Relaxed structures from a DFT study of W on an inner site of N in free-standing monolayer WSi2N4

They can include metastable forms and reference structures, such as a clean host or a free molecule. Learned potentials proposed many of the starting structures, and made any amorphous part.

A slab (N143Si72W37, charge +1), relaxed in HSE06:
252
Lattice="17.3367 0 0 -8.6683 15.014 0 0 0 23" pbc="T T F"
N 1.457 0.832 7.434
N 0.004 3.348 7.434
N -1.441 5.863 7.44
N -5.756 13.337 7.44
N 4.347 0.835 7.462
N 7.238 0.839 7.482
N 10.127 0.841 7.505
N 13.007 0.836 7.5
N 15.89 0.833 7.462
N 2.895 3.34 7.459
N 5.786 3.339 7.474
N 8.674 3.339 7.49
N 11.562 3.337 7.495
N 14.449 3.337 7.48
N 1.452 5.85 7.462
N 4.34 5.844 7.474
N 7.227 5.841 7.485
N 10.115 5.839 7.489
N 13.005 5.839 7.486
N 5.784 8.345 7.49
N 8.67 8.343 7.489
N 11.561 8.343 7.485
N -2.882 8.352 7.47
N 0.013 8.359 7.468
N 2.9 8.352 7.482
N -4.321 10.845 7.47
N 7.226 10.847 7.495
N 10.115 10.845 7.486
N -1.427 10.854 7.475
N 1.464 10.857 7.489
N 4.347 10.852 7.505
N -2.868 13.348 7.468
N 5.783 13.349 7.5
N 8.67 13.347 7.48
N 0.021 13.355 7.489
N 2.908 13.356 7.513
Si 0.011 1.675 7.909
Si 2.899 1.67 7.942
Si -1.436 4.193 7.916
Si 1.45 4.178 7.942
Si 0.008 6.689 7.943
Si -7.2 14.176 7.916
Si -4.317 14.179 7.943
Si 5.788 1.671 7.959
Si 8.677 1.673 7.979
Si 11.567 1.674 7.991
Si 14.454 1.67 7.963
Si 4.338 4.173 7.955
Si 7.226 4.172 7.971
Si 10.115 4.173 7.978
Si 13.005 4.173 7.972
Si -2.884 6.685 7.952
Si 2.896 6.68 7.959
Si 5.782 6.675 7.971
Si 8.669 6.673 7.974
Si 11.559 6.675 7.972
Si -4.327 9.179 7.962
Si -1.434 9.186 7.958
Si 1.457 9.187 7.967
Si 4.343 9.18 7.979
Si 7.227 9.176 7.978
Si 10.115 9.175 7.972
Si -5.766 11.676 7.952
Si -2.875 11.681 7.958
Si 0.015 11.687 7.971
Si 2.903 11.686 7.988
Si 5.788 11.682 7.991
Si 8.672 11.678 7.972
Si -1.429 14.185 7.967
Si 1.459 14.188 7.988
Si 4.347 14.187 7.998
Si 7.228 14.185 7.963
N 0.004 1.671 9.641
N -1.434 4.245 9.648
N -7.154 14.152 9.648
N 14.448 1.649 9.713
N 2.889 1.659 9.676
N 5.786 1.668 9.695
N 8.68 1.672 9.716
N 11.586 1.678 9.735
N 1.437 4.175 9.676
N 4.335 4.171 9.692
N 7.224 4.17 9.708
N 10.117 4.167 9.717
N 13.001 4.159 9.713
N -2.894 6.692 9.69
N 0.004 6.697 9.681
N 2.893 6.68 9.695
N 5.779 6.674 9.708
N 8.665 6.671 9.711
N 11.554 6.67 9.709
N -4.331 9.177 9.699
N -1.438 9.187 9.695
N 1.455 9.189 9.703
N 4.343 9.184 9.716
N 7.222 9.181 9.717
N 10.108 9.174 9.709
N -5.765 11.665 9.69
N -2.876 11.678 9.695
N 0.015 11.687 9.708
N 2.909 11.691 9.726
N 5.801 11.697 9.735
N 8.658 11.682 9.713
N -4.311 14.172 9.681
N -1.428 14.183 9.703
N 1.466 14.19 9.726
N 4.363 14.197 9.747
N 7.207 14.19 9.713
W 5.788 -0.001 10.935
W 1.421 2.489 10.924
W 4.33 2.499 10.925
W 7.223 2.502 10.948
W -1.438 2.58 10.851
W -2.897 5.033 10.928
W 0.005 5.031 10.911
W 2.884 5.002 10.925
W 5.773 5.001 10.945
W -4.336 7.514 10.941
W -1.443 7.521 10.932
W 1.448 7.516 10.935
W 4.333 7.507 10.948
W -5.774 10.004 10.941
W -2.884 10.013 10.94
W 0.007 10.016 10.944
W -7.203 12.491 10.927
W -4.322 12.507 10.932
W -1.435 12.514 10.944
W -8.598 14.981 10.851
W -5.754 15.006 10.91
W 8.677 0.004 10.955
W 11.575 0.01 10.977
W 14.478 0.018 10.988
W 10.122 2.504 10.964
W 13.032 2.511 10.981
W 8.665 5.003 10.954
W 11.558 5.004 10.956
W 7.22 7.506 10.954
W 10.109 7.505 10.95
W 2.897 10.015 10.956
W 5.785 10.016 10.964
W 8.668 10.01 10.956
W 1.456 12.518 10.96
W 4.351 12.522 10.977
W 7.246 12.534 10.981
N 2.872 1.656 12.141
N -1.451 4.215 12.142
N 1.425 4.162 12.141
N -7.188 14.152 12.142
N 5.767 1.665 12.179
N 8.666 1.67 12.197
N 11.575 1.676 12.214
N 4.316 4.16 12.177
N 7.214 4.167 12.192
N 10.112 4.171 12.2
N 13.015 4.181 12.201
N -2.89 6.685 12.179
N 0 6.679 12.168
N 2.88 6.665 12.179
N 5.771 6.667 12.192
N 8.664 6.67 12.195
N 11.557 6.675 12.19
N -4.331 9.177 12.185
N -1.442 9.179 12.182
N 1.446 9.176 12.187
N 4.334 9.173 12.197
N 7.224 9.174 12.2
N 10.114 9.173 12.19
N -5.769 11.671 12.178
N -2.885 11.678 12.182
N 0.005 11.68 12.191
N 2.897 11.681 12.204
N 5.794 11.689 12.214
N 8.683 11.683 12.2
N -4.329 14.177 12.168
N -1.443 14.181 12.187
N 1.451 14.185 12.204
N 4.355 14.192 12.223
N 14.614 1.653 12.312
N 7.294 14.332 12.312
W -0.508 1.376 12.826
Si 2.816 1.656 13.852
Si 5.738 1.661 13.914
Si 8.64 1.667 13.932
Si 11.526 1.673 13.948
Si 1.397 4.113 13.852
Si -1.475 4.151 13.877
Si 4.3 4.151 13.912
Si 7.199 4.162 13.927
Si 10.092 4.172 13.936
Si 12.979 4.181 13.938
Si 2.863 6.641 13.914
Si -2.897 6.671 13.915
Si -0.011 6.654 13.902
Si 5.759 6.656 13.927
Si 8.655 6.665 13.931
Si 11.547 6.674 13.925
Si -4.338 9.173 13.921
Si -1.449 9.17 13.918
Si 1.434 9.16 13.922
Si 4.319 9.151 13.932
Si 7.214 9.157 13.936
Si 10.109 9.165 13.925
Si 5.767 11.648 13.948
Si -5.785 11.672 13.915
Si -2.897 11.677 13.917
Si -0.009 11.672 13.927
Si 2.877 11.664 13.938
Si 8.665 11.652 13.937
Si -7.256 14.164 13.877
Si -4.356 14.18 13.902
Si -1.463 14.178 13.922
Si 1.427 14.176 13.938
Si 4.313 14.168 13.958
Si 14.411 1.667 14.091
Si 7.204 14.149 14.091
N 1.278 0.856 14.261
N -0.065 3.182 14.262
N 4.271 0.834 14.384
N 7.19 0.833 14.41
N 10.088 0.833 14.426
N 2.837 3.306 14.381
N 5.747 3.327 14.407
N 8.648 3.334 14.42
N 11.541 3.34 14.429
N -1.456 5.813 14.389
N 1.413 5.784 14.384
N 4.31 5.816 14.407
N 7.208 5.83 14.417
N 10.103 5.839 14.419
N 12.993 5.845 14.415
N -2.893 8.336 14.407
N -0.01 8.321 14.403
N 2.871 8.313 14.41
N 5.767 8.324 14.42
N 8.663 8.333 14.419
N 11.555 8.34 14.413
N -4.341 10.843 14.407
N -1.454 10.838 14.409
N 1.433 10.83 14.417
N 4.32 10.822 14.426
N 7.218 10.828 14.429
N 10.113 10.833 14.414
N -5.807 13.35 14.389
N -2.912 13.347 14.403
N -0.017 13.342 14.417
N 2.872 13.336 14.43
N 12.962 0.825 14.46
N 14.424 3.351 14.454
N 5.751 13.315 14.46
N 8.669 13.318 14.454
N 15.831 0.799 14.692
Si 0.056 1.701 15.566

A slab (N143Si72W37, charge +1, net moment 2 μB), relaxed in HSE06:
252
Lattice="17.3367 0 0 -8.6683 15.014 0 0 0 23" pbc="T T F"
N 1.456 0.831 7.408
N 4.346 0.834 7.439
N 15.889 0.832 7.431
N 0.003 3.348 7.408
N 2.896 3.34 7.432
N 1.45 5.85 7.439
N -1.442 5.858 7.425
N 0.01 8.355 7.449
N -5.761 13.339 7.425
N -2.873 13.348 7.449
N 7.236 0.838 7.46
N 10.125 0.84 7.48
N 13.004 0.835 7.467
N 5.785 3.339 7.453
N 8.674 3.339 7.466
N 11.561 3.337 7.471
N 14.447 3.338 7.451
N 4.339 5.843 7.453
N 7.226 5.841 7.462
N 10.115 5.839 7.466
N 13.004 5.839 7.464
N -2.884 8.35 7.451
N 5.784 8.345 7.466
N 8.669 8.343 7.466
N 11.56 8.342 7.463
N 2.899 8.35 7.46
N -4.324 10.844 7.451
N 7.226 10.846 7.471
N 10.114 10.845 7.464
N -1.431 10.852 7.454
N 1.46 10.854 7.466
N 4.345 10.851 7.48
N 5.78 13.347 7.467
N 8.67 13.345 7.451
N 0.017 13.354 7.466
N 2.903 13.354 7.483
Si 0.007 1.672 7.88
Si 2.897 1.669 7.908
Si 5.787 1.67 7.937
Si 14.451 1.669 7.934
Si -1.44 4.187 7.897
Si 1.449 4.177 7.908
Si 4.339 4.173 7.932
Si 7.227 4.173 7.947
Si 13.005 4.172 7.949
Si -2.886 6.682 7.933
Si 0.005 6.685 7.925
Si 2.895 6.68 7.936
Si 5.782 6.675 7.947
Si -4.329 9.178 7.942
Si -1.437 9.184 7.938
Si 1.454 9.185 7.944
Si -5.769 11.676 7.933
Si -2.878 11.68 7.938
Si 0.012 11.685 7.948
Si 8.671 11.679 7.949
Si -7.207 14.176 7.897
Si -4.321 14.178 7.925
Si -1.432 14.184 7.945
Si 7.226 14.183 7.934
Si 8.676 1.673 7.955
Si 11.567 1.672 7.964
Si 10.116 4.172 7.955
Si 8.669 6.674 7.951
Si 11.559 6.674 7.951
Si 4.342 9.18 7.955
Si 7.226 9.177 7.955
Si 10.114 9.175 7.951
Si 2.901 11.685 7.962
Si 5.787 11.683 7.964
Si 1.457 14.186 7.962
Si 4.344 14.186 7.967
N 0.007 1.673 9.61
N 2.889 1.672 9.646
N -1.439 4.226 9.632
N 1.447 4.168 9.646
N -7.173 14.158 9.632
N 5.784 1.668 9.674
N 8.679 1.671 9.692
N 11.586 1.677 9.708
N 14.448 1.656 9.676
N 4.335 4.171 9.67
N 7.225 4.17 9.685
N 10.118 4.167 9.693
N 13.003 4.159 9.691
N -2.892 6.685 9.671
N 0.003 6.687 9.663
N 2.892 6.678 9.674
N 5.779 6.674 9.685
N 8.666 6.672 9.688
N 11.555 6.67 9.687
N -4.333 9.176 9.679
N -1.44 9.183 9.675
N 1.453 9.184 9.681
N 4.342 9.183 9.692
N 7.223 9.181 9.693
N 10.109 9.175 9.687
N -5.77 11.669 9.671
N -2.88 11.678 9.675
N 0.012 11.685 9.685
N 2.906 11.69 9.699
N 5.801 11.697 9.708
N 8.658 11.684 9.691
N -4.321 14.176 9.663
N -1.433 14.183 9.681
N 1.463 14.189 9.699
N 4.36 14.195 9.713
N 7.213 14.187 9.676
W -1.428 2.549 10.83
W -8.62 15.005 10.83
W 5.784 0 10.914
W 8.676 0.003 10.931
W 11.576 0.009 10.947
W 14.484 0.022 10.949
W 1.432 2.495 10.875
W 4.33 2.501 10.905
W 7.223 2.502 10.925
W 10.123 2.504 10.939
W -2.893 5.022 10.91
W -0.001 5.016 10.893
W 2.886 5.002 10.905
W 5.775 5.002 10.922
W 8.667 5.003 10.93
W 11.56 5.003 10.934
W -4.335 7.511 10.921
W -1.443 7.516 10.912
W 1.447 7.512 10.914
W 4.333 7.507 10.925
W 7.221 7.507 10.93
W 10.111 7.506 10.928
W -5.776 10.007 10.921
W -2.886 10.012 10.919
W 0.005 10.014 10.922
W 2.896 10.015 10.931
W 5.785 10.017 10.939
W 8.668 10.012 10.934
W -7.211 12.5 10.91
W -4.326 12.509 10.912
W -1.438 12.514 10.922
W 1.455 12.518 10.934
W 4.351 12.523 10.947
W -5.77 15.008 10.893
W 13.035 2.508 10.956
W 7.245 12.537 10.956
N 2.86 1.664 12.123
N 1.426 4.148 12.123
N -1.445 4.19 12.127
N 0 6.671 12.146
N -7.207 14.17 12.127
N -4.337 14.181 12.146
N 5.767 1.665 12.157
N 8.667 1.669 12.172
N 11.575 1.675 12.186
N 4.319 4.162 12.156
N 7.216 4.167 12.168
N 10.113 4.171 12.176
N 13.016 4.177 12.179
N -2.888 6.679 12.158
N 2.881 6.665 12.157
N 5.772 6.668 12.168
N 8.664 6.671 12.172
N 11.557 6.674 12.168
N -4.332 9.176 12.164
N -1.442 9.177 12.16
N 1.446 9.174 12.163
N 4.334 9.173 12.172
N 7.223 9.175 12.176
N 10.114 9.175 12.168
N -5.773 11.676 12.158
N -2.887 11.679 12.16
N 0.003 11.68 12.167
N 2.897 11.681 12.177
N 5.793 11.69 12.186
N 8.681 11.687 12.179
N -1.445 14.181 12.163
N 1.452 14.185 12.177
N 4.36 14.195 12.19
N 14.635 1.661 12.276
N 7.311 14.346 12.276
W -0.464 1.4 12.953
Si 2.829 1.663 13.843
Si 1.41 4.121 13.842
Si 5.745 1.663 13.892
Si 8.645 1.667 13.907
Si 11.53 1.672 13.918
Si -1.472 4.145 13.86
Si 4.31 4.157 13.891
Si 7.204 4.164 13.904
Si 10.095 4.172 13.912
Si 12.981 4.181 13.916
Si 2.868 6.647 13.892
Si -2.895 6.669 13.894
Si -0.012 6.654 13.881
Si 5.764 6.66 13.904
Si 8.657 6.667 13.907
Si 11.548 6.675 13.903
Si -4.337 9.174 13.899
Si -1.449 9.17 13.896
Si 1.435 9.162 13.898
Si 4.321 9.155 13.907
Si 7.216 9.16 13.912
Si 10.11 9.166 13.903
Si -5.785 11.675 13.894
Si -2.897 11.677 13.896
Si -0.008 11.673 13.902
Si 2.88 11.667 13.911
Si 5.769 11.652 13.918
Si 8.667 11.653 13.916
Si -7.259 14.169 13.86
Si -4.357 14.18 13.881
Si -1.461 14.179 13.899
Si 1.43 14.177 13.911
Si 4.319 14.171 13.923
Si 14.416 1.674 14.053
Si 7.213 14.15 14.053
N 1.297 0.865 14.281
N -0.047 3.193 14.281
N 4.278 0.836 14.363
N 7.194 0.833 14.387
N 10.092 0.833 14.399
N 12.968 0.829 14.425
N 2.849 3.313 14.366
N 5.753 3.328 14.385
N 8.651 3.334 14.396
N 11.543 3.339 14.404
N 14.423 3.355 14.439
N -1.453 5.811 14.368
N 1.418 5.789 14.363
N 4.314 5.821 14.385
N 7.21 5.831 14.393
N 10.105 5.839 14.396
N 12.994 5.845 14.393
N -2.892 8.335 14.386
N -0.009 8.321 14.38
N 2.874 8.316 14.387
N 5.768 8.327 14.396
N 8.664 8.334 14.396
N 11.555 8.34 14.391
N -4.341 10.844 14.386
N -1.453 10.839 14.386
N 1.435 10.832 14.392
N 4.322 10.825 14.399
N 7.218 10.829 14.404
N 10.114 10.833 14.393
N -2.911 13.349 14.38
N -0.015 13.343 14.392
N 2.877 13.339 14.401
N 5.757 13.319 14.425
N 8.673 13.316 14.439
N -5.807 13.353 14.368
N 15.814 0.789 14.7
Si 0.066 1.707 15.592

A slab (N143Si72W37, net moment 1 μB), relaxed in HSE06:
252
Lattice="17.3367 0 0 -8.6683 15.014 0 0 0 23" pbc="T T F"
N 1.456 0.831 7.424
N 15.889 0.833 7.44
N 0.003 3.347 7.424
N -1.442 5.858 7.432
N -5.761 13.338 7.432
N 4.344 0.834 7.452
N 7.234 0.837 7.468
N 10.122 0.839 7.485
N 13.001 0.833 7.467
N 2.893 3.339 7.453
N 5.784 3.338 7.463
N 8.673 3.339 7.473
N 11.561 3.336 7.477
N 14.447 3.339 7.458
N 1.45 5.847 7.452
N 4.338 5.842 7.462
N 7.226 5.84 7.47
N 10.114 5.839 7.473
N 13.004 5.839 7.471
N -2.885 8.35 7.459
N 2.897 8.349 7.467
N 5.783 8.344 7.473
N 8.669 8.342 7.473
N 11.559 8.342 7.47
N 0.009 8.354 7.457
N -4.324 10.844 7.459
N 4.343 10.849 7.484
N 7.225 10.846 7.477
N 10.114 10.845 7.471
N -1.432 10.851 7.462
N 1.457 10.853 7.472
N -2.874 13.347 7.457
N 5.777 13.346 7.467
N 8.671 13.345 7.457
N 0.014 13.352 7.472
N 2.899 13.351 7.485
Si 0.008 1.673 7.908
Si 2.894 1.668 7.945
Si 14.45 1.668 7.945
Si -1.438 4.186 7.922
Si 1.446 4.175 7.945
Si -2.884 6.681 7.948
Si 0.005 6.683 7.942
Si -5.77 11.678 7.948
Si -7.207 14.178 7.922
Si -4.323 14.179 7.942
Si 7.225 14.182 7.945
Si 5.784 1.669 7.954
Si 8.674 1.672 7.968
Si 11.566 1.671 7.975
Si 4.335 4.171 7.952
Si 7.225 4.171 7.962
Si 10.116 4.171 7.968
Si 13.006 4.171 7.963
Si 2.893 6.677 7.954
Si 5.78 6.674 7.962
Si 8.669 6.673 7.964
Si 11.559 6.674 7.964
Si -4.329 9.178 7.956
Si -1.437 9.183 7.953
Si 1.453 9.183 7.959
Si 4.34 9.179 7.968
Si 7.225 9.177 7.968
Si 10.114 9.176 7.964
Si -2.879 11.681 7.953
Si 0.011 11.684 7.961
Si 2.899 11.684 7.973
Si 5.785 11.684 7.975
Si 8.67 11.681 7.963
Si -1.434 14.183 7.959
Si 1.455 14.185 7.973
Si 4.342 14.185 7.976
N 0.008 1.673 9.632
N -1.438 4.231 9.647
N -7.168 14.156 9.647
N 2.89 1.657 9.674
N 5.785 1.668 9.687
N 8.678 1.671 9.702
N 11.582 1.675 9.715
N 14.436 1.65 9.68
N 1.435 4.177 9.674
N 4.334 4.171 9.685
N 7.224 4.17 9.696
N 10.117 4.167 9.703
N 13.002 4.16 9.7
N -2.892 6.686 9.682
N 0.002 6.69 9.676
N 2.892 6.678 9.687
N 5.779 6.674 9.696
N 8.666 6.672 9.699
N 11.555 6.67 9.697
N -4.332 9.176 9.689
N -1.44 9.184 9.687
N 1.452 9.185 9.693
N 4.341 9.183 9.702
N 7.223 9.181 9.703
N 10.109 9.175 9.697
N -5.769 11.669 9.682
N -2.88 11.678 9.687
N 0.011 11.684 9.696
N 2.903 11.687 9.708
N 5.797 11.695 9.715
N 8.659 11.683 9.7
N -4.318 14.174 9.677
N -1.433 14.182 9.693
N 1.46 14.187 9.708
N 4.352 14.19 9.717
N 7.203 14.179 9.679
W -1.439 2.537 10.839
W -8.636 15.002 10.839
W 5.784 -0.001 10.928
W 8.675 0.002 10.942
W 1.423 2.49 10.931
W 4.329 2.499 10.92
W 7.224 2.501 10.937
W 10.123 2.503 10.948
W -2.892 5.021 10.921
W 0.002 5.019 10.909
W 2.884 5.003 10.92
W 5.774 5.002 10.935
W 8.667 5.003 10.941
W 11.561 5.002 10.943
W -4.335 7.511 10.932
W -1.444 7.516 10.925
W 1.446 7.513 10.927
W 4.333 7.508 10.937
W 7.221 7.507 10.941
W 10.111 7.506 10.938
W -5.776 10.007 10.932
W -2.886 10.012 10.931
W 0.005 10.014 10.934
W 2.895 10.014 10.942
W 5.784 10.017 10.948
W 8.668 10.013 10.943
W -7.211 12.501 10.921
W -4.326 12.509 10.925
W -1.438 12.513 10.934
W 1.453 12.517 10.944
W -5.766 15.008 10.909
W 11.573 0.007 10.955
W 14.478 0.018 10.954
W 13.034 2.505 10.964
W 4.348 12.521 10.955
W 7.242 12.537 10.963
N 2.878 1.655 12.145
N -1.449 4.187 12.138
N 1.427 4.168 12.145
N -7.212 14.169 12.138
N 5.771 1.665 12.171
N 8.668 1.669 12.183
N 11.573 1.673 12.195
N 4.321 4.163 12.169
N 7.217 4.168 12.18
N 10.113 4.17 12.186
N 13.015 4.177 12.188
N -2.89 6.68 12.169
N -0.001 6.676 12.162
N 2.883 6.668 12.171
N 5.773 6.669 12.18
N 8.665 6.671 12.182
N 11.557 6.674 12.178
N -4.333 9.176 12.175
N -1.443 9.178 12.173
N 1.445 9.176 12.176
N 4.335 9.175 12.183
N 7.223 9.175 12.186
N 10.113 9.174 12.178
N -5.773 11.674 12.169
N -2.886 11.678 12.173
N 0.003 11.68 12.179
N 2.895 11.681 12.188
N 5.79 11.689 12.195
N 8.68 11.686 12.187
N -4.332 14.178 12.162
N -1.443 14.18 12.177
N 1.45 14.184 12.188
N 4.354 14.191 12.198
N 14.625 1.654 12.279
N 7.3 14.341 12.279
W -0.452 1.407 12.913
Si 2.825 1.66 13.859
Si 5.746 1.662 13.905
Si 8.648 1.667 13.917
Si 11.538 1.671 13.926
Si -1.463 4.14 13.87
Si 1.405 4.119 13.859
Si 4.307 4.155 13.902
Si 7.205 4.164 13.913
Si 10.099 4.17 13.919
Si 12.987 4.177 13.923
Si 2.868 6.648 13.904
Si -2.893 6.667 13.903
Si -0.009 6.653 13.895
Si 5.763 6.66 13.913
Si 8.658 6.667 13.915
Si 11.551 6.674 13.911
Si -4.336 9.174 13.908
Si -1.448 9.17 13.906
Si 1.436 9.163 13.91
Si 4.322 9.159 13.916
Si 7.216 9.163 13.919
Si 10.11 9.169 13.911
Si -5.785 11.678 13.903
Si -2.896 11.678 13.906
Si -0.007 11.674 13.913
Si 2.882 11.669 13.92
Si 5.772 11.659 13.926
Si 8.667 11.661 13.923
Si -7.259 14.18 13.871
Si -4.356 14.183 13.895
Si -1.459 14.179 13.91
Si 1.434 14.178 13.92
Si 4.324 14.174 13.93
Si 14.435 1.669 14.057
Si 7.218 14.17 14.056
N 1.322 0.855 14.315
N -0.043 3.219 14.314
N 4.287 0.836 14.385
N 7.2 0.833 14.403
N 10.096 0.834 14.413
N 12.974 0.83 14.435
N 2.852 3.315 14.383
N 5.756 3.329 14.401
N 8.653 3.335 14.41
N 11.545 3.339 14.416
N 14.425 3.353 14.449
N -1.453 5.813 14.381
N 1.423 5.797 14.385
N 4.316 5.822 14.401
N 7.212 5.832 14.407
N 10.106 5.838 14.409
N 12.995 5.844 14.406
N -2.892 8.336 14.4
N -0.008 8.325 14.397
N 2.877 8.321 14.403
N 5.77 8.329 14.41
N 8.664 8.335 14.409
N 11.555 8.34 14.404
N -4.34 10.844 14.4
N -1.452 10.84 14.402
N 1.437 10.834 14.407
N 4.325 10.829 14.413
N 7.219 10.831 14.416
N 10.114 10.834 14.405
N -2.908 13.348 14.398
N -0.012 13.344 14.407
N 2.88 13.34 14.414
N 5.761 13.323 14.434
N 8.672 13.319 14.449
N -5.805 13.351 14.382
N 15.822 0.794 14.724
Si 0.065 1.706 15.576

A slab (N143Si72W37, charge -1), relaxed in r2SCAN+rVV10:
252
Lattice="17.354 0 0 -8.677 15.029 0 0 0 23" pbc="T T F"
N 1.454 0.833 7.422
N 4.344 0.836 7.444
N 13.013 0.833 7.447
N 15.906 0.834 7.432
N 0.002 3.348 7.422
N 2.893 3.341 7.446
N 5.786 3.341 7.45
N 14.461 3.342 7.443
N 1.449 5.849 7.444
N 4.34 5.846 7.449
N -1.445 5.86 7.423
N -2.889 8.356 7.444
N 0.006 8.359 7.444
N -4.331 10.854 7.444
N -1.437 10.86 7.447
N -5.771 13.353 7.423
N -2.881 13.36 7.444
N 5.781 13.358 7.447
N 8.679 13.358 7.443
N 7.237 0.837 7.453
N 10.129 0.839 7.466
N 8.679 3.341 7.456
N 11.571 3.339 7.458
N 7.231 5.845 7.453
N 10.123 5.844 7.455
N 13.016 5.844 7.455
N 2.897 8.354 7.453
N 5.786 8.351 7.456
N 8.676 8.35 7.455
N 11.57 8.35 7.453
N 1.455 10.861 7.456
N 4.344 10.858 7.466
N 7.231 10.856 7.459
N 10.123 10.855 7.455
N 0.009 13.364 7.456
N 2.897 13.362 7.464
Si 0.005 1.673 7.923
Si 5.786 1.67 7.949
Si 14.464 1.67 7.941
Si -1.441 4.186 7.927
Si 4.336 4.174 7.948
Si -2.888 6.685 7.941
Si 0.002 6.685 7.939
Si 2.893 6.681 7.949
Si -4.335 9.187 7.947
Si -1.441 9.189 7.945
Si -5.778 11.691 7.941
Si -2.886 11.692 7.945
Si -7.219 14.193 7.927
Si -4.333 14.194 7.939
Si 7.231 14.196 7.941
Si 2.892 1.669 7.951
Si 8.681 1.672 7.958
Si 11.577 1.671 7.964
Si 1.445 4.175 7.95
Si 7.23 4.174 7.952
Si 10.125 4.174 7.956
Si 13.019 4.173 7.955
Si 5.784 6.68 7.952
Si 8.676 6.68 7.953
Si 11.57 6.679 7.953
Si 1.451 9.189 7.951
Si 4.342 9.187 7.958
Si 7.231 9.187 7.956
Si 10.123 9.186 7.953
Si 0.007 11.694 7.952
Si 2.898 11.694 7.962
Si 5.789 11.696 7.964
Si 8.677 11.694 7.955
Si -1.44 14.197 7.951
Si 1.453 14.198 7.962
Si 4.344 14.197 7.962
N 0.006 1.674 9.642
N -1.441 4.227 9.646
N -7.183 14.173 9.647
N 2.89 1.659 9.676
N 5.788 1.669 9.679
N 8.684 1.671 9.689
N 11.589 1.675 9.7
N 14.447 1.652 9.667
N 1.435 4.179 9.676
N 4.336 4.174 9.678
N 7.231 4.174 9.683
N 10.126 4.172 9.688
N 13.015 4.164 9.688
N -2.895 6.692 9.672
N 0.001 6.693 9.67
N 2.893 6.683 9.679
N 5.783 6.68 9.683
N 8.674 6.678 9.684
N 11.567 6.677 9.684
N -4.337 9.186 9.678
N -1.443 9.192 9.677
N 1.451 9.192 9.682
N 4.342 9.19 9.689
N 7.229 9.189 9.688
N 10.119 9.184 9.684
N -5.776 11.681 9.673
N -2.885 11.689 9.677
N 0.008 11.694 9.684
N 2.901 11.696 9.693
N 5.799 11.704 9.7
N 8.667 11.694 9.688
N -4.326 14.189 9.67
N -1.437 14.195 9.682
N 1.456 14.199 9.694
N 4.347 14.199 9.698
N 7.208 14.19 9.667
W 8.682 0.001 10.939
W 11.581 0.005 10.949
W 14.485 0.013 10.944
W -1.442 2.523 10.857
W 4.333 2.501 10.925
W 7.23 2.503 10.935
W 10.131 2.505 10.942
W -2.895 5.023 10.921
W -0.002 5.02 10.916
W 2.886 5.007 10.925
W 5.78 5.007 10.932
W 8.676 5.008 10.935
W 11.572 5.007 10.938
W -4.339 7.518 10.929
W -1.446 7.521 10.925
W 1.446 7.519 10.928
W 4.337 7.515 10.935
W 7.228 7.515 10.935
W 10.12 7.513 10.933
W -5.783 10.018 10.929
W -2.89 10.021 10.929
W 0.003 10.023 10.933
W 2.895 10.023 10.938
W 5.788 10.027 10.942
W 8.676 10.023 10.938
W -7.221 12.516 10.921
W -4.333 12.522 10.926
W -1.442 12.525 10.933
W 1.452 12.528 10.941
W 4.349 12.532 10.949
W -8.659 15.024 10.857
W -5.777 15.023 10.916
W -2.889 15.027 10.928
W 1.421 2.491 10.954
W 13.044 2.506 10.959
W 7.245 12.549 10.959
N -1.455 4.19 12.145
N -7.223 14.18 12.145
N 2.886 1.654 12.168
N 5.78 1.667 12.18
N 8.677 1.671 12.188
N 11.58 1.674 12.197
N 1.429 4.178 12.167
N 4.331 4.171 12.178
N 7.226 4.173 12.184
N 10.122 4.175 12.188
N 13.024 4.18 12.194
N -2.895 6.686 12.176
N -0.001 6.684 12.173
N 2.887 6.678 12.18
N 5.781 6.677 12.184
N 8.674 6.678 12.185
N 11.567 6.681 12.181
N -4.338 9.185 12.181
N -1.446 9.187 12.181
N 1.446 9.186 12.184
N 4.339 9.184 12.188
N 7.23 9.184 12.188
N 10.123 9.182 12.181
N -5.781 11.684 12.176
N -2.89 11.689 12.181
N 0.002 11.691 12.186
N 2.896 11.691 12.192
N 5.793 11.697 12.197
N 8.686 11.695 12.194
N -4.336 14.192 12.173
N -1.446 14.194 12.184
N 1.449 14.196 12.192
N 4.353 14.203 12.198
N 14.617 1.65 12.267
N 7.291 14.339 12.268
W -0.452 1.409 13.003
Si 2.841 1.667 13.886
Si 5.759 1.664 13.914
Si 8.664 1.668 13.921
Si 11.561 1.673 13.928
Si -1.451 4.101 13.877
Si 1.417 4.132 13.886
Si 4.321 4.165 13.91
Si 7.217 4.169 13.917
Si 10.113 4.174 13.921
Si 13.003 4.183 13.931
Si -2.889 6.665 13.91
Si -0.013 6.652 13.907
Si 2.874 6.661 13.914
Si 5.773 6.671 13.917
Si 8.67 6.676 13.917
Si 11.565 6.682 13.914
Si -4.34 9.184 13.914
Si -1.449 9.177 13.914
Si 1.437 9.173 13.917
Si 4.329 9.174 13.92
Si 7.225 9.176 13.921
Si 10.123 9.18 13.914
Si -5.795 11.7 13.91
Si -2.901 11.691 13.914
Si -0.006 11.686 13.919
Si 2.888 11.686 13.925
Si 5.782 11.681 13.928
Si 8.677 11.675 13.932
Si -7.297 14.226 13.878
Si -4.369 14.197 13.908
Si -1.461 14.193 13.918
Si 1.441 14.193 13.925
Si 4.343 14.197 13.933
Si 14.478 1.682 14.055
Si 7.249 14.202 14.056
N 4.308 0.838 14.403
N 7.215 0.834 14.414
N 10.111 0.835 14.42
N 12.994 0.838 14.434
N 1.374 0.862 14.386
N -0.012 3.263 14.386
N 2.874 3.33 14.399
N 5.771 3.335 14.411
N 8.665 3.339 14.417
N 11.555 3.343 14.422
N -1.454 5.807 14.385
N 1.433 5.817 14.403
N 4.327 5.835 14.411
N 7.223 5.84 14.414
N 10.117 5.845 14.414
N 13.006 5.854 14.413
N -2.895 8.342 14.409
N -0.008 8.333 14.409
N 2.883 8.336 14.413
N 5.778 8.34 14.417
N 8.674 8.344 14.414
N 11.567 8.348 14.411
N 1.44 10.847 14.417
N 4.332 10.844 14.42
N 7.226 10.84 14.422
N 10.126 10.842 14.413
N -4.346 10.856 14.409
N -1.453 10.851 14.412
N 5.776 13.34 14.434
N -5.821 13.371 14.385
N -2.91 13.361 14.409
N -0.009 13.358 14.417
N 2.889 13.357 14.42
N 14.428 3.367 14.472
N 8.683 13.317 14.471
N 15.808 0.777 14.772
Si 0.113 1.735 15.578
